Relaxed point defects in PbBiNO5 (C2221)

Each is one defect in a periodic cell, named by the atoms that it adds and removes. Nearby atoms may have rearranged, and its site needn't be the most stable one. Unless it was free, the lattice is the bulk crystal's, which may come from another functional.

One interstitial Pb atom (Bi8N8O40Pb9, charge +3, atomic moments summing to 0.8 μB), loosely relaxed in r2SCAN+rVV10:
65
Lattice="2.8058 -7.4029 5.5555 2.8058 -7.4029 -5.5555 11.223 0 0" pbc="T T T"
Pb 11.23 -8.079 -4.216
Bi 8.283 -6.173 -4.198
Pb 5.581 -8.721 -4.148
Bi 2.92 -6.122 -4.143
O 6.292 -4.441 -3.28
O 7.107 -7.373 -2.75
O 9.774 -7.2 -2.84
O 12.687 -7.247 -2.795
O 4.155 -7.34 -2.731
O 9.224 -3.804 -2.719
O 6.67 -10.582 -2.045
O 3.6 -3.153 -2.005
O 11.245 -12.235 -1.769
O 11.301 -10.039 -1.742
N 8.637 -3.738 -1.633
Bi 8.463 -8.587 -1.515
O 5.726 -12.432 -1.372
N 5.748 -11.164 -1.414
Bi 14.028 -8.5 -1.386
O 2.702 -5.043 -1.393
N 2.688 -3.772 -1.403
Pb 5.606 -6.17 -1.276
Pb 11.285 -5.973 -1.296
N 10.956 -11.139 -1.19
O 8.381 -2.609 -1.097
O 8.316 -4.8 -1.008
O 4.844 -10.51 -0.833
O 1.76 -3.157 -0.814
O 12.555 -14.625 -0.064
O 10.319 -11.137 -0.129
O 9.79 -7.543 -0.07
O 6.911 -14.767 0.021
O 15.461 -14.538 -0.018
O 7.062 -7.758 -0.038
O 4.16 -7.55 0.035
O 12.703 -7.365 -0.028
O 4.26 -0.024 -0.002
O 13.257 -11.696 0.455
O 7.546 -11.589 0.75
O 4.228 -3.716 0.686
N 14.057 -11.08 1.2
O 14.047 -9.807 1.215
O 10.815 -4.764 1.246
N 5.355 -3.738 1.192
Pb 5.533 -9.028 1.409
Pb 11.316 -8.816 1.356
Bi 8.366 -6.727 1.357
Bi 2.891 -6.354 1.397
Pb 8.417 -3.648 1.374
O 5.998 -2.646 1.392
O 10.932 -2.576 1.401
O 5.917 -4.838 1.492
N 11.485 -3.713 1.546
N 8.374 -11.096 1.561
O 8.485 -9.844 1.657
O 14.868 -11.696 1.94
O 12.629 -3.822 2.002
O 7.049 -7.642 2.808
O 9.776 -7.55 2.786
O 4.184 -7.534 2.817
O 12.71 -7.404 2.755
Pb 11.236 -5.983 3.972
Pb 5.587 -6.138 4.127
Bi 8.424 -8.595 4.222
Bi 14.005 -8.474 4.196

One interstitial Pb atom (Bi8N8O40Pb9, charge +1, atomic moments summing to 0.7 μB), loosely relaxed in r2SCAN+rVV10:
65
Lattice="2.8058 -7.4029 5.5555 2.8058 -7.4029 -5.5555 11.223 0 0" pbc="T T T"
O 4.117 -7.367 -5.519
Pb 5.588 -8.728 -4.156
Pb 11.217 -8.15 -4.199
Bi 8.299 -6.111 -4.209
Bi 2.898 -6.119 -4.132
O 6.24 -4.436 -3.315
O 7.099 -7.363 -2.784
O 12.715 -7.202 -2.757
O 9.75 -7.107 -2.83
O 4.17 -7.371 -2.737
O 9.296 -3.845 -2.676
O 6.667 -10.559 -2.055
O 3.615 -3.145 -2.021
O 11.324 -12.239 -1.743
O 11.39 -10.033 -1.707
N 8.564 -3.754 -1.659
Bi 8.504 -8.55 -1.561
O 5.734 -12.414 -1.385
N 5.751 -11.148 -1.422
Bi 13.984 -8.483 -1.402
O 2.716 -5.026 -1.379
N 2.705 -3.756 -1.405
Pb 5.627 -6.18 -1.284
Pb 11.256 -5.942 -1.302
N 10.983 -11.136 -1.19
O 8.307 -2.607 -1.136
O 8.207 -4.812 -1.021
O 4.85 -10.499 -0.83
O 1.781 -3.131 -0.823
O 10.173 -11.129 -0.232
O 12.522 -14.569 -0.076
O 7.072 -7.765 -0.067
O 9.812 -7.569 -0.067
O 15.482 -14.493 -0.008
O 4.143 -7.539 0.027
O 12.678 -7.373 -0.001
O 4.252 -0.017 -0.002
O 13.262 -11.689 0.489
O 7.5 -11.537 0.72
O 4.234 -3.794 0.692
N 14.068 -11.075 1.232
N 5.374 -3.791 1.183
O 14.059 -9.802 1.25
Bi 8.374 -6.71 1.348
O 10.827 -4.859 1.316
Pb 5.526 -8.99 1.41
Pb 11.306 -8.856 1.367
Bi 2.865 -6.364 1.409
Pb 8.524 -3.661 1.35
O 6 -2.687 1.363
O 10.914 -2.641 1.421
N 8.338 -11.069 1.536
O 5.952 -4.883 1.495
N 11.507 -3.781 1.565
O 8.47 -9.821 1.651
O 14.896 -11.696 1.954
O 1.469 -3.864 1.967
O 7.053 -7.64 2.811
O 9.792 -7.559 2.775
O 4.163 -7.535 2.839
O 12.682 -7.419 2.763
Pb 11.209 -5.961 3.995
Pb 5.609 -6.142 4.129
Bi 8.459 -8.565 4.244
Bi 13.96 -8.457 4.239

One interstitial N atom (Bi8N9O40Pb8, charge +5), relaxed in r2SCAN+rVV10:
65
Lattice="2.8058 -7.4029 5.5555 2.8058 -7.4029 -5.5555 11.223 0 0" pbc="T T T"
O 4.182 -7.401 -5.448
Pb 11.232 -8.694 -4.254
Bi 8.349 -6.249 -4.185
Pb 5.63 -8.817 -4.106
Bi 2.883 -6.175 -4.116
O 11.828 -4.377 -3.053
O 7.082 -7.383 -2.803
O 4.166 -7.335 -2.753
O 9.845 -7.261 -2.745
O 12.682 -7.309 -2.673
O 3.786 -3.461 -2.185
O 6.665 -10.625 -1.99
O 8.656 -4.826 -1.876
O 11.933 -10.317 -1.831
O 11.408 -12.439 -1.608
N 11.113 -11.215 -1.49
Pb 5.641 -5.921 -1.464
Bi 8.365 -8.479 -1.418
Bi 14.159 -8.46 -1.362
N 2.82 -3.7 -1.421
N 8.315 -3.691 -1.443
O 5.565 -12.368 -1.276
N 5.713 -11.105 -1.331
Pb 11.28 -6.39 -1.312
O 2.53 -4.91 -1.139
O 10.004 -10.891 -0.971
Pb 14.098 -12.945 -0.871
O 2.154 -2.751 -0.922
O 4.892 -10.359 -0.723
O 10.833 -4.266 -0.421
O 7.641 -3.619 -0.379
O 9.833 -7.384 0
O 12.722 -7.39 0.048
O 4.227 -7.306 0.007
O 7.073 -7.284 -0.032
O 4.215 -0.159 0
O 15.522 -14.675 0.064
O 7.491 -11.527 0.682
O 4.574 -4.115 0.668
N 11.249 -3.911 0.762
Pb 11.237 -9.383 0.888
O 11.148 -2.695 1.046
O 12.944 -11.608 1.114
O 8.552 -9.696 1.241
N 8.44 -10.97 1.277
Bi 2.982 -6.137 1.296
Bi 8.343 -6.141 1.253
Pb 5.681 -8.695 1.448
N 5.551 -3.717 1.368
O 11.698 -4.757 1.55
O 5.753 -2.476 1.481
O 14.012 -9.817 1.744
N 13.866 -11.067 1.806
O 9.307 -11.635 1.905
O 6.302 -4.553 1.94
N 11.304 -7.503 2.446
O 7.383 -7.36 2.754
O 4.055 -7.325 2.815
O 12.377 -7.053 2.933
O 10.262 -6.943 2.859
O 11.453 -10.025 3.513
Pb 5.612 -6.018 4.221
Bi 8.395 -8.549 4.286
Bi 14.126 -8.486 4.327
O 9.764 -7.333 5.503

O in place of one Pb atom (Bi8N8O41Pb7, charge +2, atomic moments summing to 1.7 μB), relaxed in r2SCAN+rVV10:
64
Lattice="2.8058 -7.4029 5.5555 2.8058 -7.4029 -5.5555 11.223 0 0" pbc="T T T"
O 4.172 -7.42 -5.502
Pb 11.234 -8.833 -4.262
Bi 2.768 -6.277 -4.181
Bi 8.465 -6.312 -4.173
Pb 5.611 -8.792 -4.115
O 9.821 -7.519 -2.823
O 12.681 -7.511 -2.829
O 7.101 -7.358 -2.705
O 4.137 -7.34 -2.719
O 12.289 -10.677 -2.142
O 3.85 -3.346 -2.088
O 6.187 -10.265 -1.865
O 9.063 -2.959 -1.911
Pb 5.595 -5.804 -1.655
O 5.796 -12.401 -1.56
Bi 8.464 -8.617 -1.504
Bi 13.998 -8.611 -1.513
O 8.476 -5.036 -1.525
N 11.33 -11.104 -1.435
Pb 11.242 -6.119 -1.403
N 2.901 -3.793 -1.401
N 8.296 -3.791 -1.355
O 11.155 -12.352 -1.325
N 5.525 -11.174 -1.299
O 2.738 -5.058 -1.313
O 10.558 -10.298 -0.857
O 2.117 -3.027 -0.781
O 7.344 -3.403 -0.627
O 4.604 -10.911 -0.501
O 12.869 -7.474 -0.026
O 9.508 -7.398 -0.028
O 4.235 -0.056 0.02
O 9.881 -0.003 -0.001
O 4.471 -7.453 0.069
O 6.694 -7.405 0.061
O 7.733 -11.693 0.422
O 5.597 -7.96 0.644
O 10.457 -4.313 0.719
O 13.062 -11.606 0.774
O 4.736 -4.35 0.87
N 8.507 -11.057 1.186
O 8.482 -9.804 1.229
Pb 11.254 -8.784 1.407
N 11.308 -3.668 1.382
O 11.27 -2.398 1.387
N 13.918 -11.053 1.526
Bi 2.756 -6.267 1.526
Bi 8.479 -6.227 1.503
O 5.529 -2.404 1.473
O 13.958 -9.795 1.594
N 5.516 -3.672 1.58
O 9.335 -11.69 1.922
O 12.197 -4.255 2.056
O 14.717 -11.756 2.203
O 6.296 -4.219 2.408
O 9.831 -7.332 2.749
O 12.649 -7.4 2.79
O 4.1 -7.332 2.879
O 7.166 -7.287 2.862
Bi 8.425 -8.524 4.127
Bi 14.043 -8.547 4.161
Pb 5.604 -6.291 4.15
Pb 11.242 -6.012 4.231
O 9.76 -7.439 5.518

O in place of one N atom (Bi8N7O41Pb8, charge +1), relaxed in r2SCAN+rVV10:
64
Lattice="2.8058 -7.4029 5.5555 2.8058 -7.4029 -5.5555 11.223 0 0" pbc="T T T"
O 7.062 -7.38 -5.491
Pb 5.548 -8.745 -4.23
Pb 11.218 -8.699 -4.246
Bi 2.776 -6.228 -4.235
Bi 8.424 -6.21 -4.18
O 6.211 -4.412 -3.106
O 12.684 -7.371 -2.865
O 9.725 -7.37 -2.809
O 4.187 -7.301 -2.775
O 7.005 -7.337 -2.672
O 9.267 -3.399 -2.172
O 6.372 -10.362 -1.946
O 11.938 -10.411 -1.949
O 3.608 -3.056 -1.939
O 2.768 -5.046 -1.6
O 5.745 -12.407 -1.479
Bi 13.973 -8.556 -1.478
O 11.262 -12.412 -1.383
Bi 8.481 -8.515 -1.375
Pb 11.258 -6.009 -1.407
N 2.759 -3.798 -1.383
N 8.376 -3.823 -1.392
N 5.595 -11.152 -1.349
N 11.171 -11.15 -1.278
Pb 5.637 -6.359 -1.333
O 8.222 -5.079 -1.252
O 7.643 -3.028 -0.755
O 4.667 -10.715 -0.622
O 1.889 -3.312 -0.61
O 10.31 -10.659 -0.501
O 4.182 -7.633 -0.072
O 12.719 -7.393 -0.097
O 12.568 -14.674 -0.014
O 7.068 -7.518 0.027
O 9.751 -7.394 0.005
O 5.05 -5.07 0.1
O 13.175 -11.671 0.706
O 7.533 -11.674 0.84
O 10.378 -4.296 0.806
Bi 2.995 -6.261 1.226
O 5.473 -2.273 1.192
O 13.998 -9.749 1.341
O 11.165 -2.317 1.305
N 14.014 -11.018 1.377
Pb 5.628 -8.864 1.449
Pb 11.301 -8.683 1.393
Bi 8.397 -6.295 1.399
N 11.235 -3.586 1.396
N 8.335 -11.125 1.636
O 8.476 -9.869 1.616
O 5.539 -3.526 1.605
O 14.88 -11.602 2.08
O 12.156 -4.104 2.074
O 6.622 -3.805 2.27
O 4.237 -7.369 2.717
O 12.757 -7.304 2.685
O 7.093 -7.418 2.805
O 9.796 -7.359 2.763
Bi 14.017 -8.444 4.077
Pb 11.269 -5.963 4.079
Bi 8.463 -8.469 4.192
Pb 5.634 -6.034 4.152
O 4.135 -7.376 5.511
O 12.651 -7.357 5.465

O in place of one N atom (Bi8N7O41Pb8, charge -1), loosely relaxed in r2SCAN+rVV10:
64
Lattice="2.8058 -7.4029 5.5555 2.8058 -7.4029 -5.5555 11.223 0 0" pbc="T T T"
O 9.767 -7.451 -5.513
Pb 11.17 -8.86 -4.166
Pb 5.647 -8.709 -4.183
Bi 2.799 -6.303 -4.204
Bi 8.432 -6.291 -4.166
O 7.079 -7.357 -2.771
O 9.787 -7.439 -2.782
O 12.686 -7.418 -2.805
O 4.181 -7.339 -2.807
O 3.624 -3.162 -2.093
O 9.473 -3.231 -2.085
O 12.141 -10.581 -1.994
O 6.181 -10.261 -1.859
O 5.718 -12.378 -1.534
N 8.507 -3.753 -1.47
N 11.257 -11.217 -1.367
Bi 8.397 -8.52 -1.415
Bi 14.053 -8.474 -1.428
Pb 11.215 -6.086 -1.394
O 2.808 -5.047 -1.358
O 8.412 -5.019 -1.419
N 2.784 -3.777 -1.388
O 11.324 -12.481 -1.29
N 5.476 -11.152 -1.32
Pb 5.64 -5.941 -1.294
O 7.639 -3.038 -0.915
O 10.3 -10.616 -0.809
O 1.922 -3.157 -0.717
O 4.527 -10.833 -0.56
O 9.881 -14.772 -0.012
O 4.154 -7.362 -0.033
O 7.043 -7.371 -0.002
O 9.77 -7.426 -0.031
O 12.669 -7.426 -0.029
O 9.864 -0.058 -0.019
O 7.532 -11.629 0.678
O 4.549 -4.174 0.748
O 10.353 -4.229 0.719
O 13.19 -11.657 0.796
Bi 2.81 -6.24 1.344
N 8.403 -11.021 1.352
N 14.05 -11.001 1.437
O 8.413 -9.752 1.364
O 14.032 -9.732 1.387
Pb 5.593 -8.742 1.351
Pb 11.214 -8.746 1.382
Bi 8.351 -6.285 1.421
N 11.215 -3.605 1.388
O 11.225 -2.335 1.368
O 5.63 -2.363 1.556
O 6.96 -4.678 1.694
O 5.345 -3.704 1.743
O 9.268 -11.652 2.015
O 14.925 -11.581 2.128
O 12.07 -4.219 2.078
O 4.204 -7.334 2.72
O 7.09 -7.491 2.79
O 12.707 -7.396 2.757
O 9.813 -7.474 2.851
Pb 5.703 -5.971 4.028
Bi 14.076 -8.472 4.136
Bi 8.431 -8.567 4.209
Pb 11.228 -6.093 4.176
O 4.167 -7.345 5.509

O in place of one N atom (Bi8N7O41Pb8, charge -2, atomic moments summing to 0.9 μB), loosely relaxed in r2SCAN+rVV10:
64
Lattice="2.8058 -7.4029 5.5555 2.8058 -7.4029 -5.5555 11.223 0 0" pbc="T T T"
O 9.793 -7.353 -5.516
Pb 11.259 -8.67 -4.167
Pb 5.632 -8.594 -4.159
Bi 2.856 -6.221 -4.17
Bi 8.396 -6.267 -4.149
O 7.149 -7.371 -2.765
O 4.164 -7.3 -2.798
O 9.85 -7.324 -2.793
O 12.715 -7.346 -2.766
O 3.555 -3.189 -2.183
O 12.123 -10.527 -2.041
O 9.281 -3.217 -2.028
O 5.91 -12.28 -1.702
O 6.043 -10.083 -1.728
O 11.285 -12.492 -1.569
N 11.258 -11.222 -1.451
Bi 8.493 -8.558 -1.474
Bi 14.114 -8.451 -1.443
N 2.722 -3.765 -1.44
N 5.501 -11.146 -1.315
Pb 11.222 -6.067 -1.304
O 8.467 -5.102 -1.285
O 2.757 -5.028 -1.331
N 8.462 -3.828 -1.302
Pb 5.734 -5.832 -0.882
O 10.36 -10.693 -0.75
O 1.854 -3.11 -0.807
O 7.629 -3.215 -0.59
O 4.543 -11.082 -0.502
O 7.158 -7.567 -0.056
O 9.858 -7.511 -0.066
O 6.932 -14.728 -0.031
O 15.459 -14.709 -0.009
O 4.207 -7.419 -0.013
O 12.756 -7.404 -0.004
O 4.442 -3.497 0.48
O 7.636 -11.716 0.696
O 13.099 -11.572 0.706
O 10.373 -4.177 0.748
O 8.486 -9.809 1.333
Pb 5.656 -8.811 1.346
N 8.469 -11.076 1.391
N 13.974 -11.023 1.424
Pb 11.216 -8.75 1.375
Bi 8.259 -6.351 1.413
Bi 2.881 -6.299 1.378
O 6.154 -5.672 1.425
N 11.257 -3.557 1.387
O 11.248 -2.285 1.398
O 14.05 -9.758 1.461
O 5.838 -2.108 1.538
O 5.214 -3.333 1.554
O 12.154 -4.172 2.021
O 9.282 -11.673 2.141
O 14.772 -11.713 2.107
O 7.166 -7.656 2.822
O 4.198 -7.473 2.769
O 12.735 -7.358 2.758
O 9.876 -7.583 2.891
Pb 5.729 -5.983 3.797
Pb 11.18 -6.082 4.107
Bi 14.037 -8.452 4.196
Bi 8.493 -8.616 4.289
O 7.109 -7.369 5.529

Bi in place of one O atom (Bi9N8O39Pb8, charge +1), loosely relaxed in r2SCAN+rVV10:
64
Lattice="2.8058 -7.4029 5.5555 2.8058 -7.4029 -5.5555 11.223 0 0" pbc="T T T"
O 12.649 -7.404 -5.493
Pb 5.539 -8.69 -4.202
Pb 11.235 -8.57 -4.171
Bi 8.38 -6.246 -4.223
Bi 2.798 -6.196 -4.145
O 7.057 -7.378 -2.856
O 12.659 -7.359 -2.777
O 4.148 -7.295 -2.79
O 9.772 -7.32 -2.83
O 6.392 -10.495 -2.089
O 3.648 -3.151 -2.06
O 9.42 -3.245 -2.007
O 12.239 -10.52 -1.727
Bi 8.418 -8.534 -1.498
O 2.752 -5.049 -1.467
O 5.666 -12.446 -1.421
N 5.587 -11.178 -1.406
Bi 14.071 -8.475 -1.385
Pb 5.637 -6.027 -1.382
N 2.76 -3.78 -1.427
O 11.451 -12.511 -1.283
Pb 11.235 -6.051 -1.349
O 8.396 -5.033 -1.291
N 8.491 -3.769 -1.342
N 11.467 -11.25 -1.05
O 1.887 -3.175 -0.756
O 4.702 -10.626 -0.703
O 7.657 -3.05 -0.727
O 10.663 -10.782 -0.218
O 6.953 -14.668 -0.064
O 9.871 -7.622 -0.111
O 7.086 -7.465 -0.089
O 4.192 -7.399 0.01
O 12.699 -7.435 0.022
O 6.939 -0.009 0.004
O 7.655 -11.703 0.645
O 4.301 -4.229 0.694
O 13.283 -11.762 0.809
O 5.152 -2.227 0.802
O 10.267 -4.202 0.856
N 5.19 -3.465 1.119
O 8.435 -9.787 1.347
Pb 5.655 -8.815 1.334
Bi 8.566 -6.466 1.261
N 8.443 -11.054 1.386
N 14.11 -11.057 1.44
O 14.046 -9.79 1.372
Pb 11.314 -8.825 1.447
Bi 2.817 -6.33 1.403
N 11.188 -3.579 1.446
O 11.182 -2.305 1.431
O 12.104 -4.189 2.05
O 15.002 -11.593 2.145
O 9.239 -11.643 2.158
Bi 6.942 -3.843 2.323
O 7.116 -7.424 2.679
O 4.229 -7.479 2.787
O 9.882 -7.439 2.788
O 12.751 -7.432 2.843
Bi 8.429 -8.516 4.1
Pb 5.591 -6.161 4.072
Pb 11.265 -6.045 4.138
Bi 14.055 -8.527 4.196
O 6.991 -7.308 5.426

Bi in place of one O atom (Bi9N8O39Pb8, charge +3), loosely relaxed in r2SCAN+rVV10:
64
Lattice="2.8058 -7.4029 5.5555 2.8058 -7.4029 -5.5555 11.223 0 0" pbc="T T T"
O 9.309 -7.49 -5.436
Pb 5.099 -9.059 -4.165
Bi 2.841 -6.252 -4.16
Bi 8.303 -8.976 -4.147
Pb 11.477 -8.662 -4.081
Bi 8.601 -5.834 -3.925
O 7.197 -7.346 -3.072
O 4.13 -7.436 -2.788
O 12.725 -7.34 -2.764
O 9.849 -7.146 -2.736
O 12.081 -10.686 -2.171
O 3.63 -3.177 -2.223
O 6.669 -10.406 -1.958
O 9.05 -2.956 -1.933
O 8.436 -5.021 -1.551
O 5.864 -12.39 -1.49
Pb 5.555 -6.046 -1.497
O 2.874 -5.073 -1.459
N 2.814 -3.797 -1.507
N 11.223 -11.157 -1.375
N 5.785 -11.123 -1.409
Bi 14.011 -8.518 -1.335
Pb 11.353 -5.906 -1.327
N 8.32 -3.76 -1.311
O 11.174 -12.415 -1.203
Bi 8.505 -8.315 -1.079
O 1.909 -3.212 -0.852
O 4.825 -10.6 -0.79
O 10.432 -10.405 -0.752
O 7.486 -3.391 -0.458
O 4.121 -1.298 -0.135
O 15.447 -14.768 0.014
O 4.126 -7.394 -0.042
O 12.665 -7.38 -0.002
O 7.052 -7.219 0.021
O 1.279 -0.124 0.038
O 9.807 -7.187 0.132
O 7.673 -11.616 0.656
O 4.854 -4.881 0.737
O 10.229 -4.294 0.7
O 13.185 -11.553 0.761
O 8.41 -9.635 1.219
N 8.47 -10.922 1.308
Pb 5.573 -8.721 1.333
N 5.613 -4.098 1.349
O 11.055 -2.368 1.289
N 14.091 -10.942 1.405
O 14.102 -9.674 1.377
Pb 11.274 -8.648 1.409
Bi 2.846 -6.247 1.373
N 11.073 -3.656 1.355
Bi 8.411 -6.103 1.514
O 14.957 -11.568 2.052
O 9.325 -11.417 2.083
O 11.951 -4.213 2.052
O 6.322 -4.564 2.276
O 4.186 -7.372 2.787
O 7.143 -7.428 2.799
O 12.694 -7.292 2.798
O 9.859 -7.201 2.81
Bi 8.527 -8.684 3.808
Bi 13.981 -8.504 4.098
Pb 11.294 -5.936 4.147
Pb 5.633 -6.229 4.248

Bi in place of one O atom (Bi9N8O39Pb8, charge -1), loosely relaxed in r2SCAN+rVV10:
64
Lattice="2.8058 -7.4029 5.5555 2.8058 -7.4029 -5.5555 11.223 0 0" pbc="T T T"
Pb 5.727 -8.649 -4.168
Pb 11.448 -8.387 -4.156
Bi 3.003 -6.122 -4.108
Bi 8.491 -6.136 -4.139
O 4.276 -7.353 -2.765
O 7.161 -7.255 -2.741
O 9.896 -7.181 -2.721
O 12.841 -7.228 -2.747
O 9.687 -3.582 -2.263
O 12.15 -10.534 -2.024
O 3.697 -3.093 -1.987
O 5.947 -12.219 -1.762
O 6.11 -10.021 -1.731
N 8.655 -3.689 -1.552
O 2.802 -5.011 -1.459
N 5.544 -11.091 -1.366
Bi 14.083 -8.569 -1.442
Bi 8.491 -8.418 -1.415
N 2.766 -3.743 -1.439
O 11.282 -12.399 -1.298
N 11.313 -11.131 -1.299
Pb 5.618 -6.035 -1.277
Pb 11.299 -5.998 -1.233
O 8.252 -4.839 -1.221
O 8.05 -2.644 -1.185
O 1.806 -3.153 -0.886
O 4.561 -11.029 -0.582
O 10.465 -10.495 -0.624
O 12.629 -7.648 -0.06
O 7.01 -14.717 0.005
O 9.968 -14.672 0.026
O 12.666 -14.618 0.022
O 4.134 -7.548 -0.033
O 7.042 -7.367 0.018
O 15.576 -14.503 0.058
O 9.8 -7.356 0.071
O 13.224 -11.617 0.648
O 7.609 -11.524 0.601
O 10.226 -3.993 0.685
O 3.582 -3.994 0.995
N 11.182 -3.513 1.341
N 14.105 -11.066 1.362
N 8.436 -10.964 1.367
O 14.17 -9.807 1.397
O 8.47 -9.697 1.419
Pb 5.658 -8.803 1.384
Bi 2.779 -6.475 1.392
Bi 8.374 -6.268 1.433
N 4.76 -4.293 1.354
O 11.316 -2.245 1.409
Pb 11.186 -8.797 1.471
O 4.999 -5.59 1.46
Bi 6.523 -3.084 1.576
O 12.008 -4.249 1.932
O 14.912 -11.759 2.033
O 9.221 -11.639 2.08
O 4.121 -7.583 2.841
O 7.069 -7.455 2.803
O 9.781 -7.345 2.826
O 12.615 -7.515 2.896
Pb 5.649 -6.045 4.052
Pb 11.24 -5.94 4.099
Bi 8.507 -8.454 4.276
Bi 14.008 -8.498 4.278

Bi in place of one O atom (Bi9N8O39Pb8, charge -3), loosely relaxed in r2SCAN+rVV10:
64
Lattice="2.8058 -7.4029 5.5555 2.8058 -7.4029 -5.5555 11.223 0 0" pbc="T T T"
O 4.097 -7.417 -5.465
O 7.073 -7.393 -5.516
O 12.667 -7.4 -5.531
Pb 5.632 -8.789 -4.096
Pb 11.273 -8.794 -4.102
Bi 8.431 -6.358 -4.134
Bi 2.799 -6.242 -4.12
O 7.159 -7.516 -2.77
O 9.824 -7.461 -2.751
O 12.699 -7.367 -2.725
O 4.155 -7.218 -2.685
O 3.603 -3.17 -2.167
O 9.557 -3.251 -2.082
O 6.313 -10.39 -1.873
O 12.391 -10.541 -1.824
O 2.571 -5.015 -1.659
N 2.694 -3.767 -1.533
Bi 8.504 -8.578 -1.351
N 8.61 -3.75 -1.395
O 11.422 -12.457 -1.317
O 5.666 -12.415 -1.343
N 5.522 -11.153 -1.265
Bi 14.087 -8.406 -1.329
Pb 11.214 -6.06 -1.345
Pb 5.683 -5.94 -1.309
O 8.488 -5.022 -1.324
N 11.479 -11.183 -1.219
O 1.896 -3.133 -0.794
O 7.794 -3.007 -0.792
O 4.579 -10.679 -0.58
O 10.567 -10.582 -0.582
O 9.905 -7.486 -0.033
O 12.75 -7.305 0.042
O 4.229 -7.383 0.085
O 7.091 -7.345 0.052
O 6.951 -0.092 0.064
O 4.239 -4.602 0.23
N 5.229 -3.69 0.387
O 4.733 -2.427 0.412
O 13.166 -11.679 0.813
O 7.474 -11.602 0.763
O 10.45 -4.297 0.848
O 8.498 -9.746 1.349
O 14.003 -9.721 1.311
N 8.423 -11.021 1.37
N 14.035 -10.989 1.4
Pb 5.699 -8.701 1.416
O 11.244 -2.347 1.417
Pb 11.272 -8.72 1.451
Bi 8.448 -6.277 1.456
Bi 2.946 -6.24 1.472
N 11.311 -3.612 1.456
O 9.292 -11.686 2.002
O 14.94 -11.537 2.074
O 12.24 -4.166 2.1
Bi 6.479 -3.883 2.188
O 7.121 -7.411 2.839
O 4.264 -7.426 2.881
O 9.926 -7.428 2.86
O 12.749 -7.408 2.854
Bi 8.442 -8.618 4.206
Bi 14.044 -8.509 4.229
Pb 11.248 -6.11 4.201
Pb 5.625 -6.075 4.311

Bi in place of one O atom (Bi9N8O39Pb8, charge +2, atomic moments summing to 0.8 μB), loosely relaxed in r2SCAN+rVV10:
64
Lattice="2.8058 -7.4029 5.5555 2.8058 -7.4029 -5.5555 11.223 0 0" pbc="T T T"
Bi 2.885 -6.227 -4.153
Bi 8.437 -9.254 -4.133
Pb 5.202 -8.998 -4.141
Pb 11.515 -8.634 -4.109
Bi 8.561 -6.026 -4.024
O 7.223 -7.493 -3.051
O 4.145 -7.416 -2.765
O 12.746 -7.311 -2.773
O 9.884 -7.177 -2.767
O 3.608 -3.185 -2.256
O 12.067 -10.63 -2.186
O 9.066 -2.925 -1.91
O 6.61 -10.354 -1.785
O 8.496 -5.019 -1.604
Pb 5.566 -6.016 -1.457
O 2.848 -5.069 -1.471
N 2.8 -3.794 -1.519
O 5.845 -12.38 -1.446
N 11.207 -11.137 -1.414
Pb 11.317 -5.892 -1.357
O 11.172 -12.4 -1.286
N 5.73 -11.118 -1.307
Bi 14.004 -8.507 -1.349
N 8.363 -3.777 -1.318
Bi 8.48 -8.306 -1.135
O 10.401 -10.415 -0.776
O 1.92 -3.196 -0.844
O 4.731 -10.652 -0.701
O 7.532 -3.456 -0.435
O 4.254 -1.481 -0.093
O 15.499 -14.728 0.01
O 4.101 -7.394 -0.038
O 12.645 -7.375 -0.023
O 7.034 -7.219 0.024
O 1.333 -0.084 0.049
O 6.599 -0.097 0.046
O 9.782 -7.155 0.085
O 4.771 -4.931 0.646
O 7.686 -11.639 0.703
O 10.287 -4.281 0.735
O 13.1 -11.526 0.775
O 8.389 -9.628 1.203
N 8.481 -10.906 1.326
Pb 5.571 -8.69 1.343
O 11.102 -2.341 1.306
N 14.022 -10.94 1.413
O 14.063 -9.671 1.399
Pb 11.246 -8.628 1.396
Bi 2.825 -6.223 1.35
N 5.439 -4.114 1.371
N 11.122 -3.624 1.388
Bi 8.381 -6.075 1.496
O 14.885 -11.588 2.047
O 9.356 -11.37 2.094
O 11.993 -4.169 2.107
O 6.248 -4.638 2.254
O 7.146 -7.399 2.833
O 4.184 -7.311 2.778
O 12.686 -7.306 2.802
O 9.865 -7.159 2.759
Bi 8.574 -8.661 3.809
Bi 14.013 -8.471 4.11
Pb 5.631 -6.103 4.189
Pb 11.272 -5.944 4.154
